Relaxed surfaces of Ga3AlP4 (P-43m)

Miller indices refer to the conventional cell with roughly a = 5.5 Å. A slab's termination, or an adsorbate's site, needn't be the most stable one. Unless it was free, the lattice is the bulk crystal's, which may come from another functional.

A (100) slab with H added as an adsorbate (2 Al, 6 Ga, 1 H and 8 P atoms, net moment 1 μB), relaxed in RPBE with the first 11 atoms held:
17
Lattice="5.5534 0 0 0 5.5534 0 0 0 25.0468" pbc="T T F"
Ga 2.777 0 6.834
P 4.344 1.553 7.017
P 1.21 4.001 7.017
Al 0 0 8.473
Ga 2.777 2.777 8.494
P 1.377 1.382 9.881
P 4.176 4.172 9.881
Ga 2.777 0 11.269
Ga 0 2.777 11.278
P 4.172 1.377 12.665
P 1.382 4.176 12.665
Ga 2.691 2.7 14.042
Al 0.081 0.081 14.059
P 4.28 4.054 15.312
P 1.603 1.174 15.536
H 3.509 4.792 16.252
Ga 0.083 2.572 16.652

A (100) slab with H added as an adsorbate (2 Al, 6 Ga, 1 H and 8 P atoms, net moment 0.3 μB), relaxed in RPBE with the first 11 atoms held:
17
Lattice="5.5534 0 0 0 5.5534 0 0 0 25.0468" pbc="T T F"
Ga 2.777 0 6.834
P 4.344 1.553 7.017
P 1.21 4.001 7.017
Al 0 0 8.473
Ga 2.777 2.777 8.494
P 1.377 1.382 9.881
P 4.176 4.172 9.881
Ga 2.777 0 11.269
Ga 0 2.777 11.278
P 4.172 1.377 12.665
P 1.382 4.176 12.665
Ga 2.777 2.775 14.062
Al 5.551 5.552 14.079
P 1.44 1.335 15.445
P 4.11 4.215 15.449
Ga 0.026 2.802 16.637
H 0.076 2.846 18.205

A (100) slab with H added as an adsorbate (2 Al, 6 Ga, 1 H and 8 P atoms), relaxed in RPBE with the first 11 atoms held:
17
Lattice="5.5534 0 0 0 5.5534 0 0 0 25.0468" pbc="T T F"
Ga 2.777 0 6.834
P 4.344 1.553 7.017
P 1.21 4.001 7.017
Al 0 0 8.473
Ga 2.777 2.777 8.494
P 1.377 1.382 9.881
P 4.176 4.172 9.881
Ga 2.777 0 11.269
Ga 0 2.777 11.278
P 4.172 1.377 12.665
P 1.382 4.176 12.665
Ga 2.857 2.868 14.055
Al 5.473 5.482 14.089
P 1.84 0.927 15.265
Ga 5.542 2.78 15.559
P 3.838 4.495 15.568
H 1.699 1.072 16.679

A (100) slab (2 Al, 6 Ga and 8 P atoms), relaxed in RPBE with the first 11 atoms held:
16
Lattice="5.5534 0 0 0 5.5534 0 0 0 25.0468" pbc="T T F"
Ga 2.777 0 6.834
P 4.344 1.553 7.017
P 1.21 4.001 7.017
Al 0 0 8.473
Ga 2.777 2.777 8.494
P 1.377 1.382 9.881
P 4.176 4.172 9.881
Ga 2.777 0 11.269
Ga 0 2.777 11.278
P 4.172 1.377 12.665
P 1.382 4.176 12.665
Ga 2.775 2.775 14.05
Al 0 0 14.072
P 1.552 1.215 15.53
P 3.997 4.345 15.528
Ga 0 2.781 15.718
